Relaxed surfaces of PtRuSbTe3 (P21)

Miller indices refer to the conventional cell with roughly a = 6.5 Å, b = 6.5 Å, c = 6.5 Å, beta = 90.2°. A slab's termination, or an adsorbate's site, needn't be the most stable one. Unless it was free, the lattice is the bulk crystal's, which may come from another functional.

A (001) slab with NH3 added as an adsorbate (H3NPt4Ru4Sb4Te12), relaxed in r2SCAN with the first 12 atoms held:
28
Lattice="6.465 0 0 0 6.5417 0 0 0 25.9335" pbc="T T F"
Te 0.86 0.989 6.028
Te 2.371 4.233 5.984
Ru 3.133 0.024 6.963
Pt 0.003 3.342 6.964
Te 5.569 5.769 7.45
Sb 3.989 2.483 7.584
Sb 2.465 5.623 9.225
Te 0.927 2.378 9.334
Ru 3.231 3.23 10.093
Pt 0.036 6.483 10.092
Te 3.989 0.792 10.906
Te 5.611 4.019 10.851
Te 2.475 4.05 12.531
Te 0.848 0.738 12.585
Pt 6.421 3.201 13.329
Ru 3.228 6.504 13.333
Te 5.527 5.632 14.086
Sb 3.977 2.362 14.248
Sb 2.482 5.72 15.816
Te 0.868 2.456 15.945
Pt 0.007 0.028 16.486
Ru 3.276 3.278 16.588
Te 5.645 4.203 17.416
Te 4.078 0.864 17.505
N 2.601 3.794 18.664
H 1.602 3.642 18.786
H 2.779 4.77 18.89
H 3.084 3.221 19.349
